Relaxed structures from a DFT study of Ta on Hf's site next to interstitial H in HfO2 (P21/c)

They can include metastable forms, forms that only their symmetry keeps from distorting, and reference structures, such as a clean host or a free molecule. Many lattices were held, and may come from another functional. Learned potentials proposed many of the starting structures, and made any amorphous part.

A supercell with the defect (1 H, 31 Hf, 64 O and 1 Ta atoms), relaxed in r2SCAN:
97
Lattice="1.7293 0 -10.4475 9.3624 0 5.2101 -5.1136 -10.3633 0.0068" pbc="T T T"
O -1.316 -8.637 -9.622
Hf 0.394 -2.364 -9.348
Hf -2.49 -10.147 -8.912
O 4.358 -0.863 -8.668
O -0.775 -6.047 -8.642
H 2.982 -2.76 -7.992
O 1.05 -9.043 -7.944
O 0.982 -3.859 -7.92
O 1.531 -6.535 -7.723
O 1.462 -1.307 -7.679
O -1.755 -9.516 -7.011
O 3.238 -4.52 -6.822
Hf 5.098 -0.205 -6.775
Hf -0.026 -5.405 -6.744
Hf 5.089 -5.432 -6.718
Ta 2.253 -2.813 -6.418
Hf 2.193 -7.997 -6.312
Hf 7.297 -2.813 -6.319
O 3.872 -1.75 -6.081
O 3.958 -6.996 -6.048
O -1.21 -6.916 -6.027
O 0.65 -3.9 -5.382
O 0.615 -9.109 -5.337
O 5.743 -9.126 -5.329
O 5.723 -3.928 -5.341
O 1.106 -6.438 -5.117
O 6.228 -6.442 -5.11
O 1.146 -1.273 -5.139
O 6.181 -1.257 -5.136
O 2.927 -3.424 -4.489
O -2.189 -8.636 -4.403
O 2.916 -8.632 -4.403
O 8.032 -3.448 -4.417
Hf -0.434 -2.377 -4.153
Hf 4.653 -7.574 -4.134
Hf -0.463 -7.549 -4.131
Hf 4.65 -2.379 -4.139
Hf -3.36 -10.153 -3.697
Hf 1.737 -10.141 -3.698
Hf 6.868 -4.966 -3.699
Hf 1.775 -4.947 -3.745
O 3.491 -6.04 -3.452
O -1.632 -6.044 -3.409
O 3.488 -0.859 -3.44
O 8.57 -0.853 -3.436
O 0.172 -9.018 -2.72
O 5.299 -9.027 -2.717
O 0.196 -3.853 -2.737
O 5.297 -3.837 -2.736
O 0.685 -6.504 -2.498
O 5.784 -6.514 -2.497
O 0.686 -1.339 -2.507
O 5.79 -1.333 -2.508
O 2.536 -4.277 -1.892
O -2.615 -9.502 -1.799
O 2.475 -9.479 -1.803
O 7.598 -4.331 -1.802
Hf -0.879 -5.389 -1.514
Hf 4.221 -5.394 -1.536
Hf 4.227 -0.209 -1.531
Hf 9.31 -0.204 -1.517
Hf 1.317 -7.968 -1.08
Hf 6.431 -7.991 -1.084
Hf 1.34 -2.824 -1.103
Hf 6.443 -2.811 -1.094
O -2.051 -6.909 -0.805
O 3.039 -6.881 -0.8
O 3.047 -1.712 -0.818
O 8.153 -1.718 -0.812
O -0.241 -9.099 -0.106
O 4.855 -9.108 -0.102
O -0.23 -3.898 -0.093
O 4.896 -3.929 -0.123
O 0.253 -6.396 0.136
O 5.356 -6.439 0.116
O 0.258 -1.271 0.132
O 5.363 -1.256 0.102
O 2.196 -3.597 0.677
O 2.063 -8.625 0.819
O 7.196 -3.459 0.805
Hf -1.312 -7.544 1.095
Hf 3.785 -7.543 1.1
Hf 3.8 -2.38 1.064
Hf 0.904 -10.152 1.523
Hf 6.008 -4.963 1.523
Hf 0.91 -4.906 1.572
O 2.606 -6.044 1.842
O 7.747 -0.864 1.784
O 4.434 -9.029 2.504
O 4.417 -3.856 2.506
O 4.935 -6.523 2.728
O 4.935 -1.345 2.712
O 1.626 -9.526 3.427
O 6.75 -4.314 3.419
Hf 8.477 -0.226 3.689
Hf 5.582 -7.998 4.136
O 7.295 -1.727 4.411

A supercell with the defect (1 H, 31 Hf, 64 O and 1 Ta atoms), relaxed in HSE06:
97
Lattice="1.7293 0 -10.4475 9.3624 0 5.2101 -5.1136 -10.3633 0.0068" pbc="T T T"
O -1.307 -8.65 -9.64
Hf 0.391 -2.364 -9.347
Hf -2.485 -10.144 -8.914
O 4.355 -0.868 -8.656
O -0.786 -6.064 -8.623
O 1.061 -9.046 -7.951
H 2.983 -2.737 -7.986
O 0.996 -3.862 -7.927
O 1.519 -6.536 -7.715
O 1.451 -1.31 -7.669
O -1.744 -9.498 -7.029
O 3.253 -4.503 -6.849
Hf 5.095 -0.205 -6.776
Hf -0.029 -5.404 -6.744
Hf 5.086 -5.434 -6.719
Ta 2.256 -2.813 -6.421
Hf 2.197 -7.999 -6.312
Hf 7.302 -2.815 -6.319
O 3.86 -1.738 -6.07
O 3.945 -6.977 -6.029
O -1.221 -6.898 -6.008
O 0.662 -3.899 -5.391
O 5.735 -3.927 -5.35
O 0.627 -9.108 -5.345
O 5.754 -9.123 -5.338
O 1.095 -6.437 -5.107
O 6.216 -6.443 -5.102
O 1.132 -1.273 -5.128
O 6.167 -1.259 -5.129
O 2.939 -3.444 -4.51
O -2.177 -8.654 -4.422
O 2.927 -8.652 -4.421
O 8.045 -3.467 -4.437
Hf -0.438 -2.376 -4.152
Hf 4.649 -7.573 -4.134
Hf -0.468 -7.549 -4.131
Hf 4.645 -2.38 -4.142
Hf -3.356 -10.152 -3.697
Hf 1.742 -10.142 -3.698
Hf 6.873 -4.965 -3.7
Hf 1.779 -4.946 -3.744
O -1.644 -6.062 -3.39
O 3.479 -6.057 -3.433
O 3.476 -0.878 -3.423
O 8.559 -0.872 -3.417
O 0.182 -9.023 -2.729
O 5.311 -9.029 -2.727
O 0.208 -3.855 -2.746
O 5.307 -3.84 -2.746
O 0.673 -6.505 -2.489
O 5.773 -6.513 -2.49
O 0.675 -1.338 -2.496
O 5.779 -1.332 -2.502
O 2.544 -4.263 -1.902
O -2.604 -9.486 -1.816
O 2.486 -9.464 -1.821
O 7.61 -4.312 -1.822
Hf -0.883 -5.392 -1.514
Hf 4.216 -5.395 -1.535
Hf 4.223 -0.211 -1.531
Hf 9.306 -0.206 -1.516
Hf 1.322 -7.972 -1.081
Hf 6.436 -7.991 -1.084
Hf 1.345 -2.823 -1.1
Hf 6.447 -2.812 -1.094
O -2.063 -6.892 -0.786
O 3.03 -6.868 -0.784
O 3.037 -1.699 -0.799
O 8.14 -1.7 -0.792
O -0.231 -9.098 -0.114
O 4.868 -9.106 -0.111
O -0.219 -3.898 -0.101
O 4.904 -3.926 -0.131
O 0.241 -6.4 0.145
O 5.346 -6.441 0.123
O 0.246 -1.269 0.142
O 5.352 -1.258 0.11
O 2.194 -3.596 0.68
O 2.075 -8.643 0.8
O 7.208 -3.478 0.784
Hf -1.317 -7.543 1.096
Hf 3.782 -7.544 1.099
Hf 3.796 -2.378 1.067
Hf 0.908 -10.152 1.523
Hf 6.013 -4.962 1.523
Hf 0.914 -4.91 1.569
O 7.735 -0.882 1.803
O 2.598 -6.059 1.853
O 4.445 -9.032 2.496
O 4.43 -3.857 2.497
O 4.924 -6.523 2.735
O 4.926 -1.343 2.721
O 1.638 -9.507 3.408
O 6.761 -4.297 3.401
Hf 8.472 -0.227 3.69
Hf 5.586 -7.999 4.135
O 7.284 -1.709 4.431

A supercell with the defect (1 H, 31 Hf, 64 O and 1 Ta atoms), relaxed in PBEsol:
97
Lattice="1.7293 0 -10.4475 9.3624 0 5.2101 -5.1136 -10.3633 0.0068" pbc="T T T"
O -1.308 -8.64 -9.625
Hf 0.4 -2.36 -9.346
Hf -2.491 -10.142 -8.914
O 4.35 -0.874 -8.664
O -0.781 -6.052 -8.636
H 2.944 -2.798 -8.048
O 1.049 -9.043 -7.942
O 0.956 -3.864 -7.907
O 1.531 -6.534 -7.721
O 1.467 -1.31 -7.682
O -1.753 -9.517 -7.012
O 3.242 -4.517 -6.817
Hf 5.098 -0.213 -6.777
Hf -0.027 -5.414 -6.741
Hf 5.094 -5.438 -6.716
Ta 2.238 -2.824 -6.42
Hf 2.19 -8.002 -6.312
Hf 7.296 -2.817 -6.319
O 3.866 -1.763 -6.098
O 3.954 -6.993 -6.044
O -1.216 -6.919 -6.022
O 0.652 -3.9 -5.38
O 0.615 -9.111 -5.335
O 5.744 -9.124 -5.327
O 5.724 -3.929 -5.34
O 1.103 -6.437 -5.116
O 6.228 -6.442 -5.11
O 1.147 -1.276 -5.145
O 6.175 -1.257 -5.14
O 2.923 -3.423 -4.494
O -2.188 -8.637 -4.404
O 2.918 -8.633 -4.404
O 8.035 -3.448 -4.418
Hf 4.655 -7.569 -4.132
Hf -0.463 -7.545 -4.129
Hf -0.432 -2.371 -4.15
Hf 4.649 -2.377 -4.144
Hf -3.363 -10.148 -3.698
Hf 1.735 -10.137 -3.699
Hf 6.866 -4.961 -3.699
Hf 1.773 -4.943 -3.743
O -1.633 -6.044 -3.403
O 3.488 -6.041 -3.447
O 3.487 -0.859 -3.443
O 8.57 -0.852 -3.433
O 0.174 -9.016 -2.718
O 5.3 -9.029 -2.716
O 0.198 -3.851 -2.733
O 5.296 -3.835 -2.737
O 0.685 -6.503 -2.498
O 5.782 -6.517 -2.498
O 0.687 -1.338 -2.509
O 5.79 -1.335 -2.513
O 2.541 -4.274 -1.896
O -2.61 -9.501 -1.804
O 2.477 -9.479 -1.804
O 7.593 -4.337 -1.8
Hf -0.873 -5.392 -1.508
Hf 4.224 -5.398 -1.534
Hf 4.232 -0.212 -1.533
Hf 9.311 -0.209 -1.517
Hf 1.315 -7.97 -1.078
Hf 6.427 -7.997 -1.083
Hf 1.343 -2.826 -1.103
Hf 6.442 -2.815 -1.097
O -2.053 -6.907 -0.801
O 3.038 -6.88 -0.796
O 3.048 -1.707 -0.817
O 8.152 -1.719 -0.811
O -0.24 -9.098 -0.105
O 4.855 -9.11 -0.099
O -0.224 -3.89 -0.085
O 4.901 -3.929 -0.123
O 0.252 -6.386 0.139
O 5.356 -6.438 0.116
O 0.259 -1.266 0.128
O 5.366 -1.253 0.099
O 2.217 -3.602 0.665
O 2.065 -8.622 0.819
O 7.2 -3.458 0.804
Hf -1.306 -7.534 1.096
Hf 3.786 -7.534 1.104
Hf 3.809 -2.374 1.062
Hf 0.903 -10.145 1.523
Hf 6.009 -4.957 1.525
Hf 0.914 -4.877 1.585
O 2.604 -6.039 1.846
O 7.747 -0.862 1.786
O 4.436 -9.027 2.507
O 4.422 -3.854 2.508
O 4.936 -6.523 2.729
O 4.937 -1.344 2.709
O 1.629 -9.524 3.425
O 6.756 -4.312 3.42
Hf 8.48 -0.229 3.691
Hf 5.582 -8.003 4.136
O 7.292 -1.724 4.415

A supercell with the defect (1 H, 31 Hf, 64 O and 1 Ta atoms), relaxed in RPBE:
97
Lattice="1.7293 0 -10.4475 9.3624 0 5.2101 -5.1136 -10.3633 0.0068" pbc="T T T"
O -1.331 -8.609 -9.59
Hf 0.398 -2.362 -9.351
Hf -2.493 -10.149 -8.91
O -0.757 -6.015 -8.673
O 4.366 -0.852 -8.694
H 2.961 -2.826 -8.028
O 1.034 -9.039 -7.935
O 0.945 -3.852 -7.902
O 1.545 -6.536 -7.732
O 1.48 -1.312 -7.693
O -1.777 -9.551 -6.978
O 3.21 -4.55 -6.769
Hf 5.1 -0.209 -6.776
Hf -0.028 -5.411 -6.742
Hf 5.091 -5.432 -6.715
Ta 2.24 -2.821 -6.418
Hf 2.189 -7.996 -6.312
Hf 7.293 -2.812 -6.318
O -1.191 -6.956 -6.06
O 3.983 -7.033 -6.082
O 3.889 -1.788 -6.117
O 0.635 -3.904 -5.369
O 0.6 -9.114 -5.327
O 5.73 -9.132 -5.317
O 5.706 -3.93 -5.33
O 1.166 -1.272 -5.157
O 1.116 -6.438 -5.126
O 6.244 -6.437 -5.118
O 6.194 -1.254 -5.146
O 2.9 -3.385 -4.458
O -2.213 -8.601 -4.369
O 2.892 -8.593 -4.369
O 8.007 -3.411 -4.382
Hf -0.43 -2.375 -4.153
Hf 4.658 -7.575 -4.135
Hf -0.461 -7.549 -4.13
Hf 4.652 -2.378 -4.141
Hf -3.364 -10.153 -3.698
Hf 1.733 -10.139 -3.698
Hf 6.864 -4.964 -3.697
Hf 1.774 -4.949 -3.746
O 3.517 -6.007 -3.489
O 3.512 -0.82 -3.476
O 8.595 -0.812 -3.473
O -1.608 -6.007 -3.441
O 0.159 -9.009 -2.71
O 5.284 -9.025 -2.706
O 0.181 -3.848 -2.725
O 5.283 -3.83 -2.727
O 0.703 -6.503 -2.508
O 5.798 -6.52 -2.506
O 0.702 -1.34 -2.521
O 5.807 -1.336 -2.519
O 2.523 -4.302 -1.877
O -2.635 -9.533 -1.77
O 2.452 -9.511 -1.768
O 7.571 -4.37 -1.763
Hf -0.872 -5.386 -1.509
Hf 4.227 -5.393 -1.538
Hf 4.233 -0.206 -1.533
Hf 9.314 -0.203 -1.519
Hf 1.312 -7.963 -1.075
Hf 6.425 -7.993 -1.081
Hf 1.34 -2.824 -1.106
Hf 6.441 -2.81 -1.094
O 3.07 -1.737 -0.853
O -2.028 -6.941 -0.838
O 3.057 -6.906 -0.826
O 8.177 -1.753 -0.849
O -0.255 -9.101 -0.096
O 4.837 -9.113 -0.09
O -0.241 -3.895 -0.076
O 4.89 -3.934 -0.116
O 0.268 -6.382 0.13
O 5.37 -6.436 0.109
O 0.278 -1.269 0.119
O 5.38 -1.25 0.092
O 2.21 -3.599 0.668
O 7.174 -3.419 0.843
O 2.039 -8.587 0.855
Hf -1.304 -7.539 1.093
Hf 3.785 -7.537 1.105
Hf 3.809 -2.381 1.058
Hf 0.902 -10.15 1.525
Hf 6.007 -4.961 1.527
Hf 0.91 -4.88 1.591
O 7.772 -0.825 1.747
O 2.617 -6.014 1.828
O 4.42 -9.022 2.516
O 4.401 -3.851 2.517
O 4.949 -6.522 2.722
O 4.95 -1.348 2.701
O 1.603 -9.562 3.462
O 6.729 -4.348 3.457
Hf 8.482 -0.225 3.688
Hf 5.58 -7.998 4.138
O 7.317 -1.761 4.376
